Tetragonal K4AsI from first principles

K4AsI was modelled from Na4BiBr (I4/mmm; itself a randomly generated crystal) by replacing Br by I, then replacing Bi by As, then replacing Na by K.

Structure relaxed by PBE in the program VASP. Relaxed separately: the machine-learned potential PET-OMAD-S.

Computing times, on virtual CPUs of a shared server
Method | k-points | One run
PBE (VASP) | 8×8×8 | 3.7 min on 2 CPUs
PET-OMAD-S | n/a | under 1 s on 1 CPU
One run is the wall time to compute the 6-atom cell from scratch, at fixed geometry with those k-points, plus any analysis of its bands, orbitals and charges, which differs between methods.

The formation energy's elemental references include the I2 molecule.

The crystal is tetragonal, I4/mmm (No. 139), with a = 7.858 Å, c = 8.875 Å. Its sites are K 8f (1/4, 1/4, 1/4); I 2a (0, 0, 0); As 2b (0, 0, 1/2).

Property | PBE | PET-OMAD-S
Formation energy (eV/atom) | −0.618 | −0.615
Volume per atom (Å³) | 45.66 | 42.66
Bulk modulus (GPa) | n/a | 12
Highest TO phonon at Γ (cm⁻¹) | n/a | 138

It has no band gap in PBE.

At 0 K, local-orbital LDA in the program SIESTA finds it unstable, with imaginary vibration at the zone centre (down to 62i cm⁻¹).